Relaxed structures from a DFT study of Al(Me-amd)(CH3)2 adsorbed on Ru(10-15)

They can include metastable forms and reference structures, such as a clean host or a free molecule. Learned potentials proposed many of the starting structures, and made any amorphous part.

A slab (AlC6H15N2Ru80), relaxed in rev-vdW-DF2 with the first 40 atoms held:
104
Lattice="12.5651 0 0 -1.1695 10.7792 0 0 0 25" pbc="T T F"
Ru 6.883 0.747 6
Ru 6.591 3.442 6
Ru 6.299 6.136 6
Ru 6.006 8.831 6
Ru 0.308 0.034 6.134
Ru 0.016 2.728 6.134
Ru -0.276 5.423 6.134
Ru -0.569 8.118 6.134
Ru 4.544 1.856 6.803
Ru 4.252 4.551 6.803
Ru 3.96 7.246 6.803
Ru 3.667 9.941 6.803
Ru 10.535 1.143 6.937
Ru 10.242 3.838 6.937
Ru 9.95 6.533 6.937
Ru 9.657 9.227 6.937
Ru 2.498 0.271 7.607
Ru 2.205 2.966 7.607
Ru 1.913 5.661 7.607
Ru 1.621 8.355 7.607
Ru 8.196 2.252 7.741
Ru 7.903 4.947 7.741
Ru 7.611 7.642 7.741
Ru 7.318 10.337 7.741
Ru 0.159 1.381 8.411
Ru -0.134 4.075 8.411
Ru -0.426 6.77 8.411
Ru -0.718 9.465 8.411
Ru 6.149 0.667 8.544
Ru 5.857 3.362 8.544
Ru 5.564 6.057 8.544
Ru 5.272 8.752 8.544
Ru 10.385 2.49 9.214
Ru 10.092 5.185 9.214
Ru 9.8 7.88 9.214
Ru 9.508 10.574 9.214
Ru 3.81 1.777 9.348
Ru 3.518 4.471 9.348
Ru 3.225 7.166 9.348
Ru 2.933 9.861 9.348
Ru 8.333 0.909 10.002
Ru 8.053 3.601 10.007
Ru 7.749 6.284 10.011
Ru 7.461 8.991 10.03
Ru 1.758 0.184 10.124
Ru 1.469 2.892 10.111
Ru 1.179 5.572 10.113
Ru 0.88 8.283 10.126
Ru 6.002 2.014 10.8
Ru 5.713 4.715 10.805
Ru 5.423 7.406 10.815
Ru 5.129 10.101 10.808
Ru 11.681 3.994 10.939
Ru 11.079 9.382 10.924
Ru 11.982 1.284 10.965
Ru 11.398 6.704 10.963
Ru 3.915 0.414 11.645
Ru 3.629 3.128 11.646
Ru 3.338 5.812 11.63
Ru 3.042 8.515 11.643
Ru 9.619 2.409 11.725
Ru 9.342 5.095 11.708
Ru 9.075 7.739 11.669
Ru 8.755 10.553 11.696
Ru 1.636 1.544 12.31
Ru 1.269 4.224 12.331
Ru 1.054 6.921 12.313
Ru 0.644 9.615 12.365
Ru 7.533 0.846 12.476
Ru 7.252 3.495 12.466
Ru 6.986 6.228 12.55
Ru 6.646 8.904 12.576
Ru 11.906 2.637 13.119
Ru 11.609 5.365 13.117
Ru 12.186 0.039 13.199
Ru 5.296 1.944 13.225
Ru 4.977 4.612 13.227
Ru 4.647 7.324 13.243
Ru 11.332 7.96 13.194
Ru 4.387 10.042 13.235
Al 9.135 9.143 13.735
H 8.32 4.519 14.593
N 7.509 6.449 14.627
N 7.476 8.791 14.741
H 8.438 0.087 14.991
C 11.904 1.247 14.969
H 12.065 2.394 15.049
H 11.678 5.641 15.05
C 11.303 6.736 14.969
C 7.81 5.182 15.31
C 7.436 7.538 15.355
H 10.94 1.073 15.467
H 10.327 6.722 15.475
H 0.17 0.875 15.592
H 6.888 4.675 15.641
H -0.516 7.262 15.588
C 7.083 9.951 15.573
H 6.003 9.925 15.801
H 8.488 5.321 16.168
H 7.658 10.01 16.512
C 7.332 7.498 16.857
H 7.168 6.485 17.23
H 6.482 8.116 17.181
H 8.234 7.912 17.337

A slab (AlC6H15N2Ru80), relaxed in rev-vdW-DF2 with the first 40 atoms held:
104
Lattice="12.5651 0 0 -1.1695 10.7792 0 0 0 25" pbc="T T F"
Ru 6.883 0.747 6
Ru 6.591 3.442 6
Ru 6.299 6.136 6
Ru 6.006 8.831 6
Ru 0.308 0.034 6.134
Ru 0.016 2.728 6.134
Ru -0.276 5.423 6.134
Ru -0.569 8.118 6.134
Ru 4.544 1.856 6.803
Ru 4.252 4.551 6.803
Ru 3.96 7.246 6.803
Ru 3.667 9.941 6.803
Ru 10.535 1.143 6.937
Ru 10.242 3.838 6.937
Ru 9.95 6.533 6.937
Ru 9.657 9.227 6.937
Ru 2.498 0.271 7.607
Ru 2.205 2.966 7.607
Ru 1.913 5.661 7.607
Ru 1.621 8.355 7.607
Ru 8.196 2.252 7.741
Ru 7.903 4.947 7.741
Ru 7.611 7.642 7.741
Ru 7.318 10.337 7.741
Ru 0.159 1.381 8.411
Ru -0.134 4.075 8.411
Ru -0.426 6.77 8.411
Ru -0.718 9.465 8.411
Ru 6.149 0.667 8.544
Ru 5.857 3.362 8.544
Ru 5.564 6.057 8.544
Ru 5.272 8.752 8.544
Ru 10.385 2.49 9.214
Ru 10.092 5.185 9.214
Ru 9.8 7.88 9.214
Ru 9.508 10.574 9.214
Ru 3.81 1.777 9.348
Ru 3.518 4.471 9.348
Ru 3.225 7.166 9.348
Ru 2.933 9.861 9.348
Ru 8.33 0.905 10.001
Ru 8.051 3.603 10.001
Ru 7.745 6.288 10
Ru 7.458 8.992 10.016
Ru 1.764 0.186 10.118
Ru 1.478 2.892 10.108
Ru 1.18 5.577 10.117
Ru 0.887 8.28 10.12
Ru 6.002 2.013 10.801
Ru 5.714 4.712 10.8
Ru 5.436 7.407 10.798
Ru 5.146 10.103 10.799
Ru 11.686 3.978 10.944
Ru 11.384 6.701 10.948
Ru 11.978 1.302 10.951
Ru 11.104 9.375 10.962
Ru 3.916 0.434 11.643
Ru 3.334 5.804 11.64
Ru 3.035 8.511 11.629
Ru 9.627 2.405 11.706
Ru 3.645 3.123 11.655
Ru 9.334 5.104 11.714
Ru 9.049 7.767 11.686
Ru 8.758 10.524 11.694
Ru 1.593 1.55 12.326
Ru 1.285 4.226 12.334
Ru 1.002 6.921 12.33
Ru 0.693 9.611 12.351
Ru 7.562 0.851 12.475
Ru 7.263 3.517 12.471
Ru 6.985 6.184 12.471
Ru 6.684 8.909 12.656
Ru 12.24 0.016 13.135
Ru 11.875 2.638 13.144
Ru 11.62 5.345 13.087
Ru 5.319 1.956 13.23
Ru 5.028 4.622 13.23
Ru 4.687 7.305 13.222
Ru 11.289 8.001 13.162
Ru 4.391 10.039 13.227
Al 9.104 9.233 13.908
C 5.715 8.779 14.65
N 10.688 2.306 14.85
H 10.331 4.379 14.918
H 10.749 7.029 14.901
H 9.003 6.909 14.998
N 9.965 10.771 14.958
H 8.866 3.39 15.067
C 9.807 7.657 15.059
H 5.262 7.808 15.068
H 5.083 9.636 15.079
H 6.645 8.859 15.242
C 10.392 1.135 15.335
C 9.928 3.453 15.363
H 8.311 1.148 15.811
H 11.513 9.588 15.802
H 9.923 8.023 16.092
C 10.895 10.45 16.082
H 0.165 0.528 16.267
C 9.271 0.925 16.313
H 10.014 3.525 16.46
H 8.078 10.663 16.659
H 10.34 10.215 17.009
H 9.341 1.59 17.188

A slab (AlC6H15N2Ru80), relaxed in rev-vdW-DF2 with the first 40 atoms held:
104
Lattice="12.5651 0 0 -1.1695 10.7792 0 0 0 25" pbc="T T F"
Ru 6.883 0.747 6
Ru 6.591 3.442 6
Ru 6.299 6.136 6
Ru 6.006 8.831 6
Ru 0.308 0.034 6.134
Ru 0.016 2.728 6.134
Ru -0.276 5.423 6.134
Ru -0.569 8.118 6.134
Ru 4.544 1.856 6.803
Ru 4.252 4.551 6.803
Ru 3.96 7.246 6.803
Ru 3.667 9.941 6.803
Ru 10.535 1.143 6.937
Ru 10.242 3.838 6.937
Ru 9.95 6.533 6.937
Ru 9.657 9.227 6.937
Ru 2.498 0.271 7.607
Ru 2.205 2.966 7.607
Ru 1.913 5.661 7.607
Ru 1.621 8.355 7.607
Ru 8.196 2.252 7.741
Ru 7.903 4.947 7.741
Ru 7.611 7.642 7.741
Ru 7.318 10.337 7.741
Ru 0.159 1.381 8.411
Ru -0.134 4.075 8.411
Ru -0.426 6.77 8.411
Ru -0.718 9.465 8.411
Ru 6.149 0.667 8.544
Ru 5.857 3.362 8.544
Ru 5.564 6.057 8.544
Ru 5.272 8.752 8.544
Ru 10.385 2.49 9.214
Ru 10.092 5.185 9.214
Ru 9.8 7.88 9.214
Ru 9.508 10.574 9.214
Ru 3.81 1.777 9.348
Ru 3.518 4.471 9.348
Ru 3.225 7.166 9.348
Ru 2.933 9.861 9.348
Ru 8.337 0.918 10.018
Ru 8.053 3.597 10.004
Ru 7.759 6.298 9.998
Ru 7.466 8.981 10.023
Ru 1.766 0.193 10.118
Ru 1.47 2.881 10.114
Ru 1.187 5.582 10.107
Ru 0.884 8.278 10.116
Ru 5.998 2.012 10.795
Ru 5.715 4.709 10.795
Ru 5.413 7.403 10.8
Ru 5.142 10.095 10.816
Ru 11.679 3.999 10.933
Ru 11.386 6.682 10.933
Ru 11.975 1.288 10.951
Ru 11.095 9.396 10.95
Ru 3.915 0.418 11.637
Ru 3.625 3.116 11.649
Ru 3.338 5.824 11.647
Ru 3.041 8.514 11.637
Ru 9.646 2.421 11.709
Ru 9.327 5.103 11.747
Ru 9.061 7.788 11.718
Ru 8.756 10.503 11.681
Ru 1.572 1.531 12.34
Ru 1.295 4.226 12.318
Ru 0.989 6.925 12.327
Ru 0.689 9.618 12.338
Ru 7.246 3.534 12.462
Ru 6.969 6.175 12.458
Ru 6.717 8.853 12.541
Ru 7.567 0.857 12.553
Ru 11.912 2.691 13.085
Ru 11.592 5.346 13.085
Ru 11.316 8.014 13.084
Ru 5.249 1.977 13.22
Ru 5.014 4.643 13.222
Ru 4.692 7.283 13.226
Ru 10.95 10.733 13.16
Ru 4.395 10.043 13.252
Al 8.373 10.293 14.137
H 9.577 2.423 14.458
H 6.815 7.874 14.58
N 8.155 0.887 14.734
C 7.6 8.586 14.937
H 8.026 2.988 15.113
H 8.49 7.953 15.084
H 12.339 0.051 15.183
C 8.767 2.168 15.161
N 4.984 10.52 15.17
C 10.064 10.641 15.337
H 3.138 9.588 15.498
C 7.175 0.427 15.619
H 10.926 0.729 15.944
H 7.212 8.935 15.911
H 10.047 9.734 15.962
C 3.974 9.987 16.094
H 9.194 2.125 16.176
H 4.384 9.157 16.694
H 3.573 10.768 16.757
C 7.341 0.707 17.09
H 6.99 1.721 17.344
H 8.4 0.645 17.377
H 5.609 10.772 17.699

A slab (AlC6H15N2Ru80), relaxed in rev-vdW-DF2 with the first 40 atoms held:
104
Lattice="12.5651 0 0 -1.1695 10.7792 0 0 0 25" pbc="T T F"
Ru 6.883 0.747 6
Ru 6.591 3.442 6
Ru 6.299 6.136 6
Ru 6.006 8.831 6
Ru 0.308 0.034 6.134
Ru 0.016 2.728 6.134
Ru -0.276 5.423 6.134
Ru -0.569 8.118 6.134
Ru 4.544 1.856 6.803
Ru 4.252 4.551 6.803
Ru 3.96 7.246 6.803
Ru 3.667 9.941 6.803
Ru 10.535 1.143 6.937
Ru 10.242 3.838 6.937
Ru 9.95 6.533 6.937
Ru 9.657 9.227 6.937
Ru 2.498 0.271 7.607
Ru 2.205 2.966 7.607
Ru 1.913 5.661 7.607
Ru 1.621 8.355 7.607
Ru 8.196 2.252 7.741
Ru 7.903 4.947 7.741
Ru 7.611 7.642 7.741
Ru 7.318 10.337 7.741
Ru 0.159 1.381 8.411
Ru -0.134 4.075 8.411
Ru -0.426 6.77 8.411
Ru -0.718 9.465 8.411
Ru 6.149 0.667 8.544
Ru 5.857 3.362 8.544
Ru 5.564 6.057 8.544
Ru 5.272 8.752 8.544
Ru 10.385 2.49 9.214
Ru 10.092 5.185 9.214
Ru 9.8 7.88 9.214
Ru 9.508 10.574 9.214
Ru 3.81 1.777 9.348
Ru 3.518 4.471 9.348
Ru 3.225 7.166 9.348
Ru 2.933 9.861 9.348
Ru 8.353 0.91 10.001
Ru 8.055 3.6 10.006
Ru 7.763 6.296 10.006
Ru 7.465 8.992 10.012
Ru 1.766 0.191 10.126
Ru 1.472 2.874 10.118
Ru 1.188 5.575 10.103
Ru 0.885 8.275 10.12
Ru 6.011 2.024 10.786
Ru 5.707 4.708 10.792
Ru 5.405 7.404 10.809
Ru 5.126 10.095 10.796
Ru 11.963 1.316 10.908
Ru 11.669 3.996 10.933
Ru 11.37 6.693 10.923
Ru 11.087 9.378 10.934
Ru 3.617 3.13 11.643
Ru 3.069 8.509 11.607
Ru 3.915 0.424 11.652
Ru 9.629 2.403 11.743
Ru 9.329 5.107 11.748
Ru 3.349 5.816 11.655
Ru 9.014 7.801 11.732
Ru 8.76 10.502 11.717
Ru 1.553 1.541 12.327
Ru 1.27 4.225 12.327
Ru 0.986 6.854 12.327
Ru 0.68 9.641 12.386
Ru 7.565 0.833 12.489
Ru 7.272 3.552 12.459
Ru 6.966 6.202 12.473
Ru 6.692 8.877 12.473
Ru 11.874 2.659 13.076
Ru 11.594 5.348 13.076
Ru 10.947 10.732 13.114
Ru 5.304 1.937 13.224
Ru 5.036 4.62 13.227
Ru 11.31 8.041 13.152
Ru 4.437 10.065 13.246
Ru 4.778 7.312 13.307
Al 2.41 8.26 14.033
C 6.672 0.739 14.608
N 0.939 9.388 14.584
H 7.772 0.862 14.758
N 11.09 9.472 14.758
C -0.306 8.712 14.943
H 3.3 0.284 15.061
H 6.202 1.616 15.144
H 5.216 10.593 15.186
H 1.557 0.537 15.332
H 9.122 9.924 15.297
H 4.531 6.937 15.399
C 1.206 10.58 15.417
C 3.474 7.307 15.491
C 9.994 9.421 15.735
H 2.9 6.423 15.81
H 0.62 7.085 15.998
H 9.701 8.39 15.984
C -0.216 7.782 16.134
H 11.439 7.181 16.257
H 3.517 8.046 16.309
H 1.331 10.294 16.477
H 10.293 9.947 16.658
H -0.047 8.345 17.072

A slab (AlC6H15N2Ru80), relaxed in rev-vdW-DF2 with the first 40 atoms held:
104
Lattice="12.5651 0 0 -1.1695 10.7792 0 0 0 25" pbc="T T F"
Ru 6.883 0.747 6
Ru 6.591 3.442 6
Ru 6.299 6.136 6
Ru 6.006 8.831 6
Ru 0.308 0.034 6.134
Ru 0.016 2.728 6.134
Ru -0.276 5.423 6.134
Ru -0.569 8.118 6.134
Ru 4.544 1.856 6.803
Ru 4.252 4.551 6.803
Ru 3.96 7.246 6.803
Ru 3.667 9.941 6.803
Ru 10.535 1.143 6.937
Ru 10.242 3.838 6.937
Ru 9.95 6.533 6.937
Ru 9.657 9.227 6.937
Ru 2.498 0.271 7.607
Ru 2.205 2.966 7.607
Ru 1.913 5.661 7.607
Ru 1.621 8.355 7.607
Ru 8.196 2.252 7.741
Ru 7.903 4.947 7.741
Ru 7.611 7.642 7.741
Ru 7.318 10.337 7.741
Ru 0.159 1.381 8.411
Ru -0.134 4.075 8.411
Ru -0.426 6.77 8.411
Ru -0.718 9.465 8.411
Ru 6.149 0.667 8.544
Ru 5.857 3.362 8.544
Ru 5.564 6.057 8.544
Ru 5.272 8.752 8.544
Ru 10.385 2.49 9.214
Ru 10.092 5.185 9.214
Ru 9.8 7.88 9.214
Ru 9.508 10.574 9.214
Ru 3.81 1.777 9.348
Ru 3.518 4.471 9.348
Ru 3.225 7.166 9.348
Ru 2.933 9.861 9.348
Ru 8.354 0.907 10.001
Ru 8.055 3.6 10.004
Ru 7.761 6.299 10.005
Ru 7.463 8.988 10.008
Ru 1.766 0.188 10.135
Ru 1.472 2.88 10.113
Ru 1.184 5.582 10.101
Ru 0.883 8.283 10.13
Ru 6.008 2.024 10.785
Ru 5.707 4.711 10.792
Ru 5.401 7.405 10.814
Ru 5.127 10.094 10.793
Ru 11.965 1.306 10.929
Ru 11.669 3.994 10.929
Ru 11.377 6.676 10.895
Ru 11.089 9.387 10.929
Ru 3.918 0.428 11.639
Ru 3.618 3.132 11.646
Ru 3.064 8.511 11.617
Ru 9.627 2.409 11.746
Ru 9.328 5.105 11.747
Ru 3.341 5.824 11.661
Ru 9.033 7.798 11.744
Ru 8.753 10.494 11.732
Ru 1.566 1.556 12.323
Ru 1.282 4.231 12.323
Ru 0.955 6.871 12.33
Ru 0.649 9.655 12.434
Ru 7.563 0.831 12.486
Ru 7.272 3.551 12.456
Ru 6.97 6.203 12.471
Ru 6.697 8.88 12.471
Ru 12.11 0.012 13.078
Ru 11.883 2.672 13.079
Ru 11.586 5.332 13.071
Ru 11.232 8.03 13.089
Ru 5.313 1.944 13.223
Ru 5.035 4.625 13.226
Ru 4.44 10.056 13.238
Ru 4.778 7.315 13.305
Al 2.346 8.187 14.031
H 3.606 0.332 14.597
C 6.677 0.734 14.607
H 7.775 0.855 14.767
N 1.056 9.538 14.776
H 6.199 1.602 15.149
N 11.567 8.441 15.079
H 5.221 10.578 15.171
H 9.69 7.544 15.295
C 1.722 10.733 15.346
H 4.405 6.848 15.379
H 2.158 0.756 15.534
C 3.388 7.305 15.529
C 0.038 9.056 15.597
H 2.774 6.463 15.89
C 10.509 7.892 15.939
H 3.528 8.047 16.332
H 2.277 10.516 16.275
H 10.876 7.031 16.521
H 10.107 8.657 16.622
C 0.168 9.233 17.088
H 1.215 9.125 17.399
H -0.166 10.237 17.397
H -0.431 8.496 17.632

A slab (AlC6H15N2Ru80), relaxed in rev-vdW-DF2 with the first 40 atoms held:
104
Lattice="12.5651 0 0 -1.1695 10.7792 0 0 0 25" pbc="T T F"
Ru 6.883 0.747 6
Ru 6.591 3.442 6
Ru 6.299 6.136 6
Ru 6.006 8.831 6
Ru 0.308 0.034 6.134
Ru 0.016 2.728 6.134
Ru -0.276 5.423 6.134
Ru -0.569 8.118 6.134
Ru 4.544 1.856 6.803
Ru 4.252 4.551 6.803
Ru 3.96 7.246 6.803
Ru 3.667 9.941 6.803
Ru 10.535 1.143 6.937
Ru 10.242 3.838 6.937
Ru 9.95 6.533 6.937
Ru 9.657 9.227 6.937
Ru 2.498 0.271 7.607
Ru 2.205 2.966 7.607
Ru 1.913 5.661 7.607
Ru 1.621 8.355 7.607
Ru 8.196 2.252 7.741
Ru 7.903 4.947 7.741
Ru 7.611 7.642 7.741
Ru 7.318 10.337 7.741
Ru 0.159 1.381 8.411
Ru -0.134 4.075 8.411
Ru -0.426 6.77 8.411
Ru -0.718 9.465 8.411
Ru 6.149 0.667 8.544
Ru 5.857 3.362 8.544
Ru 5.564 6.057 8.544
Ru 5.272 8.752 8.544
Ru 10.385 2.49 9.214
Ru 10.092 5.185 9.214
Ru 9.8 7.88 9.214
Ru 9.508 10.574 9.214
Ru 3.81 1.777 9.348
Ru 3.518 4.471 9.348
Ru 3.225 7.166 9.348
Ru 2.933 9.861 9.348
Ru 8.338 0.907 10.01
Ru 8.056 3.6 10.009
Ru 7.75 6.29 10.006
Ru 7.468 8.99 10.027
Ru 1.76 0.193 10.111
Ru 1.473 2.892 10.112
Ru 1.181 5.576 10.107
Ru 0.883 8.28 10.118
Ru 6.001 2.015 10.802
Ru 5.713 4.713 10.799
Ru 5.431 7.401 10.794
Ru 5.138 10.109 10.793
Ru 11.973 1.289 10.943
Ru 11.681 3.993 10.931
Ru 11.379 6.692 10.939
Ru 11.094 9.379 10.938
Ru 3.911 0.442 11.633
Ru 3.33 5.8 11.634
Ru 3.029 8.509 11.624
Ru 9.634 2.402 11.727
Ru 3.641 3.12 11.65
Ru 9.332 5.099 11.737
Ru 9.046 7.761 11.74
Ru 8.754 10.524 11.741
Ru 1.604 1.564 12.311
Ru 1.275 4.235 12.33
Ru 1.019 6.913 12.314
Ru 0.712 9.62 12.319
Ru 7.558 0.85 12.476
Ru 7.257 3.517 12.473
Ru 6.978 6.187 12.476
Ru 6.634 8.905 12.587
Ru 11.904 2.639 13.126
Ru 11.591 5.379 13.084
Ru 11.329 8.021 13.089
Ru 5.314 1.953 13.23
Ru 5.023 4.625 13.229
Ru 4.677 7.311 13.222
Ru 4.376 10.034 13.218
Ru 11.051 10.764 13.153
Al 9.051 9.124 13.941
C 5.615 8.8 14.64
N 11.631 2.421 15.117
H 10.371 4.089 15.075
H 5.226 7.836 15.116
H 6.609 8.925 15.092
H 5.008 9.65 15.108
N -0.029 0.294 15.18
H -0.431 9.127 15.355
C 12.158 1.401 15.821
C 10.963 3.521 15.812
C 8.782 9.013 15.914
C -0.414 10.078 15.91
H 0.643 10.391 15.982
H 8.2 8.122 16.203
H 11.683 4.214 16.283
H 8.273 9.908 16.311
H 9.76 8.934 16.411
H 10.255 3.157 16.576
H -0.802 9.889 16.923
C 12.355 1.515 17.312
H 0.844 1.332 17.567
H 12.089 2.507 17.685
H 11.752 0.769 17.852
